Relaxed surfaces of DyNiGe2 (Cmcm)

Miller indices refer to the conventional cell with roughly a = 4.1 Å, b = 16.6 Å, c = 4.1 Å. A slab's termination, or an adsorbate's site, needn't be the most stable one. Unless it was free, the lattice is the bulk crystal's, which may come from another functional.

A (131) slab with C added as an adsorbate (1 C, 6 Dy, 12 Ge and 6 Ni atoms), relaxed in RPBE with the first 13 atoms held:
25
Lattice="5.9151 0 0 -1.5835 9.5278 0 0 0 22.0649" pbc="T T F"
Ni 2.145 0.264 6.767
Ge 0.435 4.281 6.934
Ge -1.068 8.093 6.998
Ge 2.254 8.151 7.014
Ge 2.273 2.561 7.052
Dy 5.18 1.439 7.198
Dy 3.538 5.348 7.512
Ni 0.632 6.475 7.774
Ni 3.542 8.558 9.156
Ge 3.458 2.965 9.421
Dy 2.175 0.097 9.503
Ge -0.817 6.829 9.763
Ge 1.982 6.828 9.802
Dy 0.538 4.029 10.019
Ge 5.173 1.218 10.095
Ni 3.562 5.092 10.399
Ni 0.605 6.807 11.814
C 1.572 0.586 12.092
Dy 3.964 8.395 12.058
Dy 3.217 2.425 12.307
Ge 0.144 1.805 12.56
Ge 2.356 5.407 12.555
Ge 4.748 5.477 12.65
Ni 0.579 4.018 12.839
Ge 1.145 8.83 12.866

A (131) slab with O added as an adsorbate (6 Dy, 12 Ge, 6 Ni and 1 O atoms), relaxed in RPBE with the first 13 atoms held:
25
Lattice="5.9151 0 0 -1.5835 9.5278 0 0 0 22.0649" pbc="T T F"
Ni 2.145 0.264 6.767
Ge 0.435 4.281 6.934
Ge -1.068 8.093 6.998
Ge 2.254 8.151 7.014
Ge 2.273 2.561 7.052
Dy 5.18 1.439 7.198
Dy 3.538 5.348 7.512
Ni 0.632 6.475 7.774
Ni 3.542 8.558 9.156
Ge 3.458 2.965 9.421
Dy 2.175 0.097 9.503
Ge -0.817 6.829 9.763
Ge 1.982 6.828 9.802
Dy 0.589 4.058 10.007
Ge 5.214 1.163 10.087
Ni 3.531 5.089 10.39
Ni 0.609 7.109 11.795
Ge 0.838 1.684 12.058
Dy 3.427 8.388 12.141
Dy 3.711 2.477 12.448
Ge 4.822 5.491 12.505
Ge 2.298 5.506 12.6
Ni 0.604 3.876 12.78
Ge 0.435 9.074 13.067
O 3.764 0.387 13.235

A (131) slab with O added as an adsorbate (6 Dy, 12 Ge, 6 Ni and 1 O atoms), relaxed in RPBE with the first 13 atoms held:
25
Lattice="5.9151 0 0 -1.5835 9.5278 0 0 0 22.0649" pbc="T T F"
Ni 2.145 0.264 6.767
Ge 0.435 4.281 6.934
Ge -1.068 8.093 6.998
Ge 2.254 8.151 7.014
Ge 2.273 2.561 7.052
Dy 5.18 1.439 7.198
Dy 3.538 5.348 7.512
Ni 0.632 6.475 7.774
Ni 3.542 8.558 9.156
Ge 3.458 2.965 9.421
Dy 2.175 0.097 9.503
Ge -0.817 6.829 9.763
Ge 1.982 6.828 9.802
Ge 5.239 1.193 10.087
Dy 0.58 4.017 10.051
Ni 3.53 5.083 10.384
Ni 0.53 7.062 11.795
Dy 3.461 8.55 12.201
Ge 0.686 1.684 12.514
Dy 3.665 2.489 12.478
Ge 4.802 5.446 12.484
Ge 2.331 5.626 12.619
Ge 0.61 9.26 12.583
Ni 0.68 3.978 12.791
O 5.018 0.985 13.359

A (131) slab (6 Dy, 12 Ge and 6 Ni atoms), relaxed in RPBE with the first 13 atoms held:
24
Lattice="5.9151 0 0 -1.5835 9.5278 0 0 0 22.0649" pbc="T T F"
Ni 2.145 0.264 6.767
Ge 0.435 4.281 6.934
Ge -1.068 8.093 6.998
Ge 2.254 8.151 7.014
Ge 2.273 2.561 7.052
Dy 5.18 1.439 7.198
Dy 3.538 5.348 7.512
Ni 0.632 6.475 7.774
Ni 3.542 8.558 9.156
Ge 3.458 2.965 9.421
Dy 2.175 0.097 9.503
Ge -0.817 6.829 9.763
Ge 1.982 6.828 9.802
Ge 5.196 1.16 10.142
Dy 0.572 4.034 10.059
Ni 3.538 5.099 10.411
Ni 0.527 7.186 11.793
Dy 3.548 8.309 12.05
Dy 3.488 2.694 12.364
Ge 0.496 1.578 12.482
Ge 4.822 5.509 12.559
Ge 2.232 5.569 12.572
Ge 0.734 9.375 12.637
Ni 0.6 3.87 12.796
